Relaxed structures from a DFT study of an adlayer of (CH3)3CN on Si-terminated NbSi2(10-12)

They can include metastable forms and reference structures, such as a clean host or a free molecule. Learned potentials proposed many of the starting structures, and made any amorphous part.

A slab (C16H36N4Nb27Si60), relaxed in rev-vdW-DF2 with the first 45 atoms held:
143
Lattice="14.3393 0 0 -4.658 10.7008 0 0 0 27.5" pbc="T T F"
Si 10.837 1.617 6
Si 6.56 2.243 6.037
Si -0.275 5.184 6
Si 9.787 5.81 6.037
Si 2.952 8.751 6
Si -1.325 9.377 6.037
Si 13.782 0.504 6.487
Si 2.67 4.071 6.487
Si 5.897 7.638 6.487
Nb 8.364 0.541 6.881
Si 4.105 1.081 6.863
Nb 11.592 4.108 6.881
Si 7.332 4.648 6.863
Nb 0.479 7.674 6.881
Si 10.559 8.215 6.863
Nb 0.284 2.986 7.313
Nb 3.511 6.553 7.313
Nb 6.738 10.12 7.313
Nb 1.702 0.082 7.744
Nb 4.929 3.648 7.744
Nb 8.156 7.215 7.744
Si 9.119 3.031 7.763
Si -1.993 6.598 7.763
Si 1.234 10.165 7.763
Si 12.238 1.901 8.138
Si 1.126 5.468 8.138
Si 4.353 9.035 8.138
Si 6.803 2.023 8.588
Si 2.526 2.649 8.626
Si 10.03 5.59 8.588
Si 5.753 6.216 8.626
Si -1.082 9.157 8.588
Si 8.981 9.783 8.626
Si 9.748 0.911 9.076
Si -1.364 4.478 9.076
Si 1.863 8.045 9.076
Nb 4.331 0.947 9.47
Si 0.071 1.487 9.451
Nb 7.558 4.514 9.47
Si 3.298 5.054 9.451
Nb 10.785 8.081 9.47
Si 6.525 8.621 9.451
Nb 10.589 3.393 9.901
Nb -0.523 6.96 9.901
Nb 2.704 10.526 9.901
Nb 11.998 0.479 10.341
Si 5.073 3.442 10.331
Nb 0.902 4.067 10.313
Nb 4.118 7.62 10.347
Si -2.812 10.565 10.3
Si 8.315 6.999 10.357
Si 8.221 2.281 10.689
Si 11.444 5.86 10.726
Si 0.33 9.436 10.677
Si 12.841 3.057 11.149
Si 1.734 6.623 11.166
Si 9.206 9.543 11.231
Si 4.959 10.195 11.193
Si 2.755 2.444 11.299
Si 5.955 6.002 11.262
Si 5.714 1.306 11.649
Si 8.951 4.877 11.669
Si -2.178 8.464 11.652
Nb 0.323 1.392 12.021
Nb 3.513 4.928 12.09
Si -0.73 5.499 12.12
Nb 6.773 8.527 12.087
Si 2.513 9.063 12.128
Si 10.419 1.96 12.155
Nb 3.354 0.167 12.409
Nb 6.63 3.753 12.384
Nb 9.855 7.307 12.513
Nb 0.098 8.096 12.837
Si 12.37 0.579 12.919
Nb 7.947 0.909 12.868
Nb 11.167 4.496 12.912
Si 1.092 3.961 12.95
Si 4.402 7.65 12.955
Si 7.477 6.183 13.182
Si -3.674 9.789 13.182
Si 4.355 2.615 13.254
Si -1.193 2.989 13.577
Si 8.903 3.252 13.598
Si 1.737 6.312 13.592
Si 5.108 10.014 13.632
Si -2.038 7.039 13.666
Si 0.935 10.618 13.707
N 3.534 6.43 13.985
N 6.884 10.191 14.065
N 4.218 1.14 14.305
N 10.938 6.162 14.333
H 5.457 4.953 15.319
H 5.922 6.657 15.302
H 9.345 10.04 15.326
H 2.179 2.523 15.398
H 1.689 0.827 15.455
H 13.486 1.029 15.543
C 3.778 6.315 15.491
H 3.048 4.272 15.55
C 7.187 10.275 15.573
H 11.031 1.6 15.71
H 8.588 5.811 15.699
H 7.545 8.139 15.689
H 3.911 8.502 15.691
H -1.319 9.684 15.701
C 3.817 1.111 15.755
C 5.23 5.936 15.755
C 10.736 6.163 15.834
C 8.63 10.691 15.848
C 2.365 1.567 15.907
H 9.757 8.095 15.868
H 9.545 4.34 15.993
H 1.818 5.472 16.034
H 2.31 7.831 16.031
H 12.062 4.455 16.128
C 2.89 5.217 16.083
C 3.39 7.647 16.149
H -2.819 8.187 16.08
H 5.881 8.626 16.102
H 9.865 0.332 16.167
C 10.924 0.626 16.215
H 4.735 3.053 16.169
C 9.467 5.411 16.229
C 6.938 8.906 16.191
H -1.461 6.038 16.252
C 10.621 7.604 16.333
H 0.317 10.032 16.309
C -0.727 10.386 16.307
H 5.817 1.665 16.405
C 4.782 2.017 16.532
C -2.389 5.489 16.49
H 5.426 5.901 16.839
H 8.821 10.616 16.93
H 2.106 1.681 16.972
H 3.149 5.069 17.143
H 3.628 7.626 17.224
H 11.199 0.753 17.274
H 9.299 5.517 17.312
H 7.194 8.918 17.262
H -1.097 10.364 17.344
H 10.494 7.623 17.427
H 4.536 2.017 17.605
H 11.83 5.471 17.584

A slab (C16H36N4Nb27Si60), relaxed in rev-vdW-DF2 with the first 45 atoms held:
143
Lattice="14.3393 0 0 -4.658 10.7008 0 0 0 27.5" pbc="T T F"
Si 10.837 1.617 6
Si 6.56 2.243 6.037
Si -0.275 5.184 6
Si 9.787 5.81 6.037
Si 2.952 8.751 6
Si -1.325 9.377 6.037
Si 13.782 0.504 6.487
Si 2.67 4.071 6.487
Si 5.897 7.638 6.487
Nb 8.364 0.541 6.881
Si 4.105 1.081 6.863
Nb 11.592 4.108 6.881
Si 7.332 4.648 6.863
Nb 0.479 7.674 6.881
Si 10.559 8.215 6.863
Nb 0.284 2.986 7.313
Nb 3.511 6.553 7.313
Nb 6.738 10.12 7.313
Nb 1.702 0.082 7.744
Nb 4.929 3.648 7.744
Nb 8.156 7.215 7.744
Si 9.119 3.031 7.763
Si -1.993 6.598 7.763
Si 1.234 10.165 7.763
Si 12.238 1.901 8.138
Si 1.126 5.468 8.138
Si 4.353 9.035 8.138
Si 6.803 2.023 8.588
Si 2.526 2.649 8.626
Si 10.03 5.59 8.588
Si 5.753 6.216 8.626
Si -1.082 9.157 8.588
Si 8.981 9.783 8.626
Si 9.748 0.911 9.076
Si -1.364 4.478 9.076
Si 1.863 8.045 9.076
Nb 4.331 0.947 9.47
Si 0.071 1.487 9.451
Nb 7.558 4.514 9.47
Si 3.298 5.054 9.451
Nb 10.785 8.081 9.47
Si 6.525 8.621 9.451
Nb 10.589 3.393 9.901
Nb -0.523 6.96 9.901
Nb 2.704 10.526 9.901
Nb 12.004 0.494 10.317
Si 5.095 3.429 10.335
Nb 0.889 4.05 10.345
Si 8.294 7.008 10.319
Nb 4.131 7.638 10.344
Si -2.808 10.564 10.318
Si 8.209 2.302 10.718
Si 11.45 5.859 10.687
Si 0.318 9.427 10.707
Si 2.718 2.415 11.235
Si 12.844 3.051 11.179
Si 1.724 6.615 11.166
Si 9.163 9.561 11.22
Si 4.95 10.159 11.153
Si 5.975 5.992 11.285
Si 8.948 4.881 11.627
Si 5.701 1.315 11.658
Si -2.176 8.448 11.689
Nb 3.537 4.942 12.046
Nb 0.291 1.36 12.066
Si 10.38 1.927 12.094
Nb 6.768 8.487 12.079
Si -0.731 5.524 12.169
Si 2.524 9.079 12.181
Nb 3.363 0.197 12.386
Nb 9.803 7.337 12.406
Nb 6.58 3.744 12.509
Nb 11.2 4.46 12.83
Nb 7.927 0.918 12.865
Si 1.171 4.068 12.95
Si 12.211 0.345 12.96
Si 4.167 7.424 12.964
Nb 0.011 8.036 12.999
Si 4.223 2.624 13.162
Si 7.557 6.163 13.177
Si -3.767 9.752 13.19
Si 12.863 2.692 13.602
Si 9.036 3.464 13.647
Si 1.93 6.42 13.612
Si 5.245 10.142 13.555
Si 0.987 10.441 13.561
Si -2.32 6.827 13.677
N 0.338 2.825 13.977
N 5.308 8.355 14.013
N 7.712 2.541 14.318
N -1.186 7.669 14.667
H 2.479 1.567 15.221
H 2.71 3.327 15.408
H 4.831 6.041 15.414
H 0.108 0.554 15.509
C 0.627 2.678 15.477
H 6.584 6.338 15.483
C 5.398 8.145 15.522
H 7.515 8.675 15.578
H 5.463 1.83 15.727
C 2.112 2.463 15.74
H -1.133 10.164 15.711
C 7.532 2.508 15.822
H 0.69 4.84 15.769
H 3.233 8.008 15.782
H 6.229 4.222 15.878
C 5.61 6.68 15.859
H -2.792 9.526 15.88
H 3.867 9.663 15.933
H 6.426 10.043 15.936
H 6.639 0.517 16.001
C -0.147 1.482 16.043
H 13.101 1.631 15.98
H -0.919 4.118 16.017
H 7.96 4.634 16.028
H 9.157 1.072 16.052
C -1.229 8.021 16.102
C 6.574 8.958 16.075
C 6.404 1.565 16.237
C 0.159 3.962 16.172
C 4.077 8.607 16.158
H 0.851 8.658 16.167
H 9.657 2.769 16.273
C 7.185 3.907 16.317
C -1.763 9.452 16.268
C 8.848 2.044 16.465
H 11.156 7.119 16.454
H 0.61 6.944 16.583
H -1.81 6.015 16.738
C 0.186 7.953 16.691
H 2.28 2.33 16.821
C -2.156 7.053 16.851
H 5.595 6.543 16.951
H 0.11 1.355 17.106
H 6.672 8.772 17.156
H 6.243 1.647 17.324
H 0.356 3.904 17.253
H 4.127 8.486 17.251
H -1.766 9.743 17.331
H 7.091 3.918 17.415
H 8.726 1.943 17.555
H 0.169 8.218 17.76
H -2.186 7.297 17.924

A slab (C20H45N5Nb27Si60), relaxed in rev-vdW-DF2 with the first 45 atoms held:
157
Lattice="14.3393 0 0 -4.658 10.7008 0 0 0 27.5" pbc="T T F"
Si 10.837 1.617 6
Si 6.56 2.243 6.037
Si -0.275 5.184 6
Si 9.787 5.81 6.037
Si 2.952 8.751 6
Si -1.325 9.377 6.037
Si 13.782 0.504 6.487
Si 2.67 4.071 6.487
Si 5.897 7.638 6.487
Nb 8.364 0.541 6.881
Si 4.105 1.081 6.863
Nb 11.592 4.108 6.881
Si 7.332 4.648 6.863
Nb 0.479 7.674 6.881
Si 10.559 8.215 6.863
Nb 0.284 2.986 7.313
Nb 3.511 6.553 7.313
Nb 6.738 10.12 7.313
Nb 1.702 0.082 7.744
Nb 4.929 3.648 7.744
Nb 8.156 7.215 7.744
Si 9.119 3.031 7.763
Si -1.993 6.598 7.763
Si 1.234 10.165 7.763
Si 12.238 1.901 8.138
Si 1.126 5.468 8.138
Si 4.353 9.035 8.138
Si 6.803 2.023 8.588
Si 2.526 2.649 8.626
Si 10.03 5.59 8.588
Si 5.753 6.216 8.626
Si -1.082 9.157 8.588
Si 8.981 9.783 8.626
Si 9.748 0.911 9.076
Si -1.364 4.478 9.076
Si 1.863 8.045 9.076
Nb 4.331 0.947 9.47
Si 0.071 1.487 9.451
Nb 7.558 4.514 9.47
Si 3.298 5.054 9.451
Nb 10.785 8.081 9.47
Si 6.525 8.621 9.451
Nb 10.589 3.393 9.901
Nb -0.523 6.96 9.901
Nb 2.704 10.526 9.901
Nb 12.002 0.486 10.289
Si 5.082 3.414 10.323
Nb 0.9 4.061 10.306
Si 8.333 6.978 10.322
Nb 4.126 7.625 10.303
Si -2.805 10.563 10.339
Si 8.212 2.28 10.694
Si 11.442 5.849 10.712
Si 0.324 9.428 10.718
Si 12.854 3.022 11.147
Si 2.746 2.436 11.227
Si 5.954 5.981 11.171
Si 1.743 6.619 11.212
Si 9.194 9.543 11.202
Si 4.951 10.219 11.201
Si 8.94 4.836 11.638
Si 5.721 1.297 11.671
Si -2.156 8.444 11.691
Nb 6.776 8.503 12.03
Nb 0.312 1.335 12.105
Si 10.488 1.901 12.15
Nb 3.599 4.905 12.131
Si 2.587 9.032 12.149
Si -0.705 5.465 12.152
Nb 6.546 3.769 12.434
Nb 3.273 0.201 12.527
Nb 9.814 7.265 12.493
Si 12.277 0.199 12.893
Si 0.981 3.814 12.9
Nb 11.141 4.446 12.878
Si 4.345 7.313 12.881
Nb 7.994 0.847 12.978
Nb 0.135 7.994 12.971
Si 7.444 6.205 13.074
Si 4.228 2.493 13.235
Si -3.778 9.584 13.211
Si 12.778 2.591 13.546
Si 8.88 3.252 13.523
Si 4.879 9.5 13.518
Si 1.802 6 13.58
Si 0.976 10.451 13.57
Si -2.099 6.916 13.659
N 1.382 0.4 13.9
N 4.896 3.955 13.923
N 10.836 6.109 14.324
N 4.361 10.665 14.638
N 1.188 7.153 14.655
H 1.782 2.711 15.106
H 6.343 5.97 15.193
H 4.614 6.365 15.323
C 1.211 0.644 15.393
C 5.047 4.231 15.403
H 8.502 5.265 15.42
H 13.378 0.429 15.479
H 0.072 2.502 15.53
H 7.126 3.56 15.582
H 2.893 4.371 15.649
H 8.547 7.039 15.643
H 11.003 1.484 15.683
C 1.09 2.127 15.719
C 5.398 5.687 15.681
H 9.581 9.594 15.71
H 3.355 0.577 15.769
H 5.918 2.27 15.754
C 10.486 6.055 15.796
H -2.108 9.704 15.83
H 10.578 3.894 15.895
C 9.616 10.671 15.925
H 9.436 2.267 16.012
C 6.135 3.324 15.991
H -0.642 5.798 15.966
C 8.973 6.083 15.985
H -0.691 8.444 15.986
H 6.533 9.648 15.963
C 2.438 0.061 16.093
C 9.348 0.111 16.07
H 3.595 2.788 16.078
C 3.752 3.873 16.12
C 1.037 7.157 16.121
H -3.538 8.182 16.063
C 10.089 1.428 16.295
H 12.119 4.675 16.27
H 0.89 4.991 16.348
H 3.034 7.972 16.334
H 0.816 9.316 16.285
C 11.031 4.755 16.395
H 5.088 8.679 16.363
C 0.285 5.889 16.547
C 11.084 7.241 16.549
C 0.256 8.402 16.534
C 5.585 9.648 16.526
H 7.428 0.989 16.572
H -2.162 7.182 16.59
H 2.93 6.233 16.683
H 1.324 2.3 16.782
H 5.526 5.84 16.765
C 2.414 7.191 16.793
H 2.816 9.924 16.75
C 8.051 0.143 16.89
H 14.215 0.106 17.017
H 6.166 3.44 17.087
H 8.723 5.949 17.05
H 2.346 0.142 17.188
H 3.794 4.168 17.18
H 10.361 1.548 17.357
H 10.797 4.706 17.471
H 0.032 5.906 17.62
H 10.707 7.264 17.584
H 0.048 8.397 17.616
H 5.822 9.735 17.598
H 2.315 7.405 17.869
H 8.277 0.257 17.962

A slab (C20H45N5Nb27Si60), relaxed in rev-vdW-DF2 with the first 45 atoms held:
157
Lattice="14.3393 0 0 -4.658 10.7008 0 0 0 27.5" pbc="T T F"
Si 10.837 1.617 6
Si 6.56 2.243 6.037
Si -0.275 5.184 6
Si 9.787 5.81 6.037
Si 2.952 8.751 6
Si -1.325 9.377 6.037
Si 13.782 0.504 6.487
Si 2.67 4.071 6.487
Si 5.897 7.638 6.487
Nb 8.364 0.541 6.881
Si 4.105 1.081 6.863
Nb 11.592 4.108 6.881
Si 7.332 4.648 6.863
Nb 0.479 7.674 6.881
Si 10.559 8.215 6.863
Nb 0.284 2.986 7.313
Nb 3.511 6.553 7.313
Nb 6.738 10.12 7.313
Nb 1.702 0.082 7.744
Nb 4.929 3.648 7.744
Nb 8.156 7.215 7.744
Si 9.119 3.031 7.763
Si -1.993 6.598 7.763
Si 1.234 10.165 7.763
Si 12.238 1.901 8.138
Si 1.126 5.468 8.138
Si 4.353 9.035 8.138
Si 6.803 2.023 8.588
Si 2.526 2.649 8.626
Si 10.03 5.59 8.588
Si 5.753 6.216 8.626
Si -1.082 9.157 8.588
Si 8.981 9.783 8.626
Si 9.748 0.911 9.076
Si -1.364 4.478 9.076
Si 1.863 8.045 9.076
Nb 4.331 0.947 9.47
Si 0.071 1.487 9.451
Nb 7.558 4.514 9.47
Si 3.298 5.054 9.451
Nb 10.785 8.081 9.47
Si 6.525 8.621 9.451
Nb 10.589 3.393 9.901
Nb -0.523 6.96 9.901
Nb 2.704 10.526 9.901
Nb 11.998 0.49 10.345
Si 5.072 3.437 10.314
Nb 0.896 4.079 10.317
Si 8.308 6.998 10.332
Nb 4.104 7.632 10.345
Si -2.803 10.555 10.294
Si 8.223 2.27 10.688
Si 11.443 5.846 10.726
Si 0.314 9.428 10.72
Si 12.84 3.058 11.143
Si 5.942 6.008 11.227
Si 1.725 6.619 11.159
Si 9.211 9.573 11.224
Si 4.959 10.194 11.191
Si 2.746 2.449 11.269
Si 5.704 1.303 11.656
Si 9.003 4.853 11.652
Si -2.138 8.454 11.679
Nb 0.335 1.387 12.008
Si 10.387 1.939 12.141
Nb 3.523 4.943 12.065
Nb 6.787 8.535 12.072
Si 2.466 9.058 12.14
Si -0.751 5.494 12.161
Nb 3.347 0.204 12.39
Nb 6.615 3.774 12.351
Nb 9.85 7.35 12.393
Nb 7.933 0.852 12.836
Si 12.386 0.597 12.932
Si 1.122 4.008 12.935
Si 4.443 7.682 12.927
Nb 11.128 4.421 13.027
Nb 0.024 8.077 13.041
Si 7.515 6.219 13.084
Si 4.338 2.658 13.187
Si -3.677 9.773 13.188
Si -1.14 2.984 13.55
Si 8.804 3.169 13.621
Si 1.818 6.343 13.587
Si 5.136 10.024 13.635
Si -2.276 6.834 13.697
Si 0.903 10.673 13.779
N 3.624 6.447 13.962
N 6.921 10.172 14.059
N 4.17 1.241 14.282
N 9.874 3.955 14.707
N -1.09 7.544 14.754
H 5.465 4.749 15.078
H 6.124 6.383 15.116
H 2.127 2.786 15.192
H 1.565 1.118 15.285
H 9.435 10.527 15.306
C 3.984 6.297 15.441
H 8.402 8.27 15.414
H 2.936 4.405 15.591
H 0.244 5.346 15.555
C 5.382 5.723 15.584
C 7.3 10.125 15.556
C 3.68 1.319 15.698
H 13.123 1.29 15.655
C 2.246 1.846 15.747
H -1.484 5.05 15.675
H 4.68 8.338 15.716
H -1.55 9.926 15.682
H 9.678 6.305 15.831
H 6.675 8.054 15.773
C 13.231 0.215 15.867
H 8.025 5.685 15.884
H 2.936 8.149 15.932
H 10.622 1.076 16.003
H 7.503 3.352 15.996
C 7.548 8.682 15.97
H 4.707 3.209 16.095
C 9.536 4.154 16.141
C 3.004 5.355 16.131
C -0.649 5.581 16.149
C 3.907 7.67 16.113
H 1.006 8.151 16.084
H 2.004 5.796 16.204
C -0.899 7.097 16.164
C 9.021 5.584 16.336
H 5.228 10.192 16.323
H 0.069 10.257 16.339
C -0.963 10.627 16.295
C 10.825 0.061 16.373
H 5.659 1.757 16.471
H 8.72 2.137 16.459
C 4.648 2.194 16.502
H 11.307 6.883 16.547
C 8.421 3.19 16.584
H 5.643 5.604 16.648
H 11.267 2.969 16.742
H 1.933 2.014 16.791
C 0.306 7.776 16.843
H 13.451 0.105 16.941
H 11.485 4.717 16.944
C 10.764 3.903 17.026
C -2.165 7.392 16.981
H -2.38 8.468 17.003
H 7.77 8.632 17.049
H 3.351 5.146 17.155
H -0.509 5.188 17.17
H 4.062 7.574 17.199
H -1.368 10.647 17.319
H 11.124 0.126 17.432
H 8.95 5.846 17.405
H 0.84 7.063 17.488
H 0.001 8.614 17.479
H 4.327 2.262 17.554
H 8.177 3.359 17.645
H -2.042 7.038 18.017
H 10.458 3.831 18.082

A slab (C20H45N5Nb27Si60), relaxed in rev-vdW-DF2 with the first 45 atoms held:
157
Lattice="14.3393 0 0 -4.658 10.7008 0 0 0 27.5" pbc="T T F"
Si 10.837 1.617 6
Si 6.56 2.243 6.037
Si -0.275 5.184 6
Si 9.787 5.81 6.037
Si 2.952 8.751 6
Si -1.325 9.377 6.037
Si 13.782 0.504 6.487
Si 2.67 4.071 6.487
Si 5.897 7.638 6.487
Nb 8.364 0.541 6.881
Si 4.105 1.081 6.863
Nb 11.592 4.108 6.881
Si 7.332 4.648 6.863
Nb 0.479 7.674 6.881
Si 10.559 8.215 6.863
Nb 0.284 2.986 7.313
Nb 3.511 6.553 7.313
Nb 6.738 10.12 7.313
Nb 1.702 0.082 7.744
Nb 4.929 3.648 7.744
Nb 8.156 7.215 7.744
Si 9.119 3.031 7.763
Si -1.993 6.598 7.763
Si 1.234 10.165 7.763
Si 12.238 1.901 8.138
Si 1.126 5.468 8.138
Si 4.353 9.035 8.138
Si 6.803 2.023 8.588
Si 2.526 2.649 8.626
Si 10.03 5.59 8.588
Si 5.753 6.216 8.626
Si -1.082 9.157 8.588
Si 8.981 9.783 8.626
Si 9.748 0.911 9.076
Si -1.364 4.478 9.076
Si 1.863 8.045 9.076
Nb 4.331 0.947 9.47
Si 0.071 1.487 9.451
Nb 7.558 4.514 9.47
Si 3.298 5.054 9.451
Nb 10.785 8.081 9.47
Si 6.525 8.621 9.451
Nb 10.589 3.393 9.901
Nb -0.523 6.96 9.901
Nb 2.704 10.526 9.901
Nb 11.999 0.486 10.342
Si 5.073 3.441 10.312
Nb 0.896 4.079 10.32
Si 8.302 6.997 10.327
Nb 4.104 7.629 10.344
Si -2.799 10.559 10.3
Si 8.227 2.27 10.685
Si 11.439 5.846 10.724
Si 0.312 9.43 10.723
Si 12.838 3.054 11.145
Si 1.727 6.616 11.144
Si 5.955 6.013 11.236
Si 9.208 9.572 11.22
Si 4.963 10.191 11.2
Si 2.749 2.45 11.27
Si 5.715 1.304 11.648
Si 8.99 4.868 11.665
Si -2.139 8.457 11.665
Nb 0.336 1.393 12.012
Si 10.401 1.919 12.14
Nb 3.522 4.947 12.067
Nb 6.786 8.52 12.077
Si 2.459 9.06 12.132
Si -0.753 5.493 12.164
Nb 6.618 3.774 12.35
Nb 3.355 0.212 12.4
Nb 9.834 7.353 12.389
Nb 7.949 0.843 12.834
Si 12.398 0.568 12.931
Si 1.132 3.98 12.944
Si 4.411 7.686 12.928
Nb 11.131 4.409 13.018
Nb 0 8.088 13.049
Si 7.484 6.186 13.139
Si 4.353 2.669 13.173
Si -3.663 9.798 13.177
Si -1.144 2.986 13.554
Si 8.805 3.159 13.605
Si 1.762 6.314 13.555
Si -2.293 6.837 13.655
Si 5.159 10.013 13.66
Si 0.918 10.687 13.768
N 3.558 6.466 13.954
N 6.96 10.102 14.051
N 4.241 1.277 14.298
N 9.894 3.901 14.693
N -1.154 7.598 14.734
H 9.124 8.645 15.121
H 2.123 2.67 15.233
H 13.945 0.421 15.31
H 5.604 5.203 15.258
H 5.901 6.943 15.362
H 7.605 7.795 15.434
H 1.773 0.968 15.545
C 3.806 6.416 15.461
C 7.439 9.968 15.519
H 3.095 4.37 15.57
H 3.993 8.584 15.605
C 3.873 1.442 15.744
C 5.273 6.13 15.747
C 8.204 8.666 15.725
H 12.526 1.402 15.778
H 4.813 3.422 15.831
H 2.355 7.987 15.804
C 13.02 0.428 15.903
C 2.394 1.816 15.87
H -0.353 5.333 15.914
H -2.122 5.384 15.948
H -1.038 10.017 15.898
H 1.868 5.568 16.021
C 3.401 7.771 16.043
H 7.495 3.685 16.067
C 2.94 5.323 16.083
H 8.553 5.813 16.114
H 8.405 2.159 16.243
C 9.658 3.958 16.156
H 10.306 6.027 16.18
C -1.172 7.329 16.196
H -3.318 7.749 16.211
H 10.24 0.149 16.293
H 5.847 2.079 16.339
H 0.58 8.624 16.326
C 4.82 2.47 16.372
C -1.219 5.809 16.401
H 5.642 9.068 16.374
C 4.098 0.126 16.46
C 8.369 3.219 16.547
H 11.794 3.578 16.501
C 6.237 9.983 16.468
H 0.516 10.613 16.541
C 9.48 5.422 16.56
H 10.734 2.187 16.784
H 5.443 6.045 16.832
C -2.433 7.962 16.822
H 8.479 8.565 16.787
H 2.143 2.062 16.915
C 10.819 3.276 16.898
C 0.092 7.839 16.908
H -2.352 9.051 16.901
H 13.299 0.323 16.963
H 3.195 5.199 17.147
H 0.815 7.027 17.052
H 3.531 7.784 17.137
H 4.549 2.663 17.423
H 3.683 0.159 17.48
H -1.209 5.557 17.475
H 6.599 10.03 17.507
H 8.226 3.262 17.64
H 9.424 5.537 17.655
H -2.6 7.556 17.834
H -0.15 8.242 17.903
H 10.785 3.51 17.975

A slab (C20H45N5Nb27Si60), relaxed in rev-vdW-DF2 with the first 45 atoms held:
157
Lattice="14.3393 0 0 -4.658 10.7008 0 0 0 27.5" pbc="T T F"
Si 10.837 1.617 6
Si 6.56 2.243 6.037
Si -0.275 5.184 6
Si 9.787 5.81 6.037
Si 2.952 8.751 6
Si -1.325 9.377 6.037
Si 13.782 0.504 6.487
Si 2.67 4.071 6.487
Si 5.897 7.638 6.487
Nb 8.364 0.541 6.881
Si 4.105 1.081 6.863
Nb 11.592 4.108 6.881
Si 7.332 4.648 6.863
Nb 0.479 7.674 6.881
Si 10.559 8.215 6.863
Nb 0.284 2.986 7.313
Nb 3.511 6.553 7.313
Nb 6.738 10.12 7.313
Nb 1.702 0.082 7.744
Nb 4.929 3.648 7.744
Nb 8.156 7.215 7.744
Si 9.119 3.031 7.763
Si -1.993 6.598 7.763
Si 1.234 10.165 7.763
Si 12.238 1.901 8.138
Si 1.126 5.468 8.138
Si 4.353 9.035 8.138
Si 6.803 2.023 8.588
Si 2.526 2.649 8.626
Si 10.03 5.59 8.588
Si 5.753 6.216 8.626
Si -1.082 9.157 8.588
Si 8.981 9.783 8.626
Si 9.748 0.911 9.076
Si -1.364 4.478 9.076
Si 1.863 8.045 9.076
Nb 4.331 0.947 9.47
Si 0.071 1.487 9.451
Nb 7.558 4.514 9.47
Si 3.298 5.054 9.451
Nb 10.785 8.081 9.47
Si 6.525 8.621 9.451
Nb 10.589 3.393 9.901
Nb -0.523 6.96 9.901
Nb 2.704 10.526 9.901
Nb 11.998 0.49 10.345
Si 5.072 3.437 10.314
Nb 0.897 4.079 10.317
Si 8.309 6.998 10.332
Nb 4.104 7.632 10.345
Si -2.803 10.555 10.295
Si 8.223 2.27 10.688
Si 11.444 5.846 10.726
Si 0.314 9.428 10.72
Si 12.841 3.058 11.143
Si 5.942 6.008 11.227
Si 1.725 6.619 11.16
Si 9.212 9.573 11.225
Si 4.959 10.194 11.191
Si 2.746 2.449 11.269
Si 5.704 1.303 11.655
Si 9.003 4.853 11.651
Si -2.138 8.454 11.68
Nb 0.335 1.387 12.008
Si 10.387 1.94 12.141
Nb 3.524 4.943 12.065
Nb 6.787 8.535 12.072
Si 2.467 9.058 12.14
Si -0.75 5.494 12.161
Nb 3.347 0.204 12.39
Nb 6.616 3.775 12.351
Nb 9.851 7.35 12.393
Nb 7.933 0.853 12.836
Si 12.385 0.598 12.932
Si 1.122 4.008 12.934
Si 4.444 7.682 12.927
Nb 11.129 4.422 13.027
Nb 0.025 8.077 13.041
Si 7.516 6.22 13.083
Si 4.338 2.658 13.187
Si -3.678 9.773 13.19
Si -1.139 2.986 13.549
Si 8.804 3.169 13.622
Si 1.82 6.343 13.588
Si 5.135 10.025 13.635
Si -2.275 6.834 13.699
Si 0.903 10.673 13.779
N 3.627 6.447 13.962
N 6.919 10.175 14.06
N 4.17 1.241 14.282
N 9.874 3.957 14.707
N -1.088 7.543 14.755
H 5.469 4.746 15.074
H 6.129 6.379 15.115
H 2.13 2.79 15.191
H 1.564 1.124 15.284
H 9.428 10.559 15.306
C 3.989 6.295 15.441
H 8.424 8.289 15.412
H 2.94 4.405 15.593
H 0.251 5.345 15.553
C 5.387 5.719 15.581
C 7.298 10.13 15.558
C 3.679 1.318 15.698
H 13.097 1.308 15.664
C 2.247 1.85 15.747
H -1.477 5.05 15.675
H 4.696 8.331 15.716
H -1.561 9.928 15.68
H 9.692 6.311 15.823
H 6.699 8.049 15.764
C 13.22 0.233 15.87
H 8.035 5.704 15.88
H 2.95 8.152 15.93
H 10.603 1.065 16.012
H 7.498 3.373 15.995
C 7.563 8.688 15.967
H 4.713 3.204 16.098
C 9.536 4.163 16.14
C 3.009 5.355 16.131
C -0.641 5.58 16.148
C 3.918 7.668 16.112
H 1.015 8.146 16.078
H 2.01 5.797 16.206
C -0.892 7.096 16.165
C 9.03 5.597 16.331
H 5.225 10.173 16.324
H 0.061 10.251 16.333
C -0.97 10.625 16.292
C 10.817 0.05 16.377
H 5.659 1.749 16.473
C 4.65 2.189 16.504
H 8.706 2.152 16.465
C 8.413 3.207 16.585
H 5.648 5.598 16.645
H 11.317 6.877 16.559
H 1.934 2.019 16.79
H 11.247 2.957 16.757
C 0.316 7.776 16.839
H 13.443 0.121 16.943
H 11.495 4.704 16.932
C 10.76 3.904 17.027
C -2.155 7.389 16.987
H -2.372 8.465 17.01
H 7.783 8.636 17.046
H 3.357 5.146 17.155
H -0.5 5.187 17.169
H 4.071 7.571 17.199
H -1.372 10.645 17.318
H 11.115 0.114 17.435
H 8.963 5.862 17.4
H 0.849 7.064 17.486
H 0.014 8.617 17.472
H 4.328 2.257 17.555
H 8.169 3.382 17.645
H -2.025 7.037 18.024
H 10.455 3.853 18.085
